Relaxed structures from a DFT study of the gas-phase addition WO2Cl2 + Si2H6 → W(SiH3O)2Cl2

They can include metastable forms and fragments. Learned potentials proposed many of the starting structures.

A free molecule (2 Cl, 6 H, 2 O, 2 Si and 1 W atoms, triplet), relaxed in ωB97X-D3(BJ):
13
pbc="F F F"
W 0.945 -0.736 -0.401
Cl 2.96 -1.707 -0.818
Cl 1.551 0.98 0.975
O -0.265 -1.686 0.676
Si -0.886 -1.419 2.197
H -1.579 -0.108 2.222
H 0.212 -1.439 3.192
H -1.85 -2.511 2.473
O 0.114 0.168 -1.821
Si -0.223 1.773 -2.105
H -1.081 2.297 -1.015
H 1.043 2.541 -2.176
H -0.942 1.846 -3.399

A free molecule (2 Cl, 6 H, 2 O, 2 Si and 1 W atoms, singlet), relaxed in ωB97X-D3(BJ):
13
pbc="F F F"
W -0.793 0.73 -0.179
Cl -1.124 2.263 -1.816
Cl -1.468 -0.29 1.748
O -1.333 -0.714 -1.19
Si -1.123 -2.315 -1.572
H -1.658 -3.129 -0.455
H 0.326 -2.572 -1.754
H -1.863 -2.587 -2.825
O 0.46 1.73 0.733
Si 1.852 1.722 1.637
H 2.383 3.104 1.672
H 2.826 0.805 0.999
H 1.514 1.252 3.001
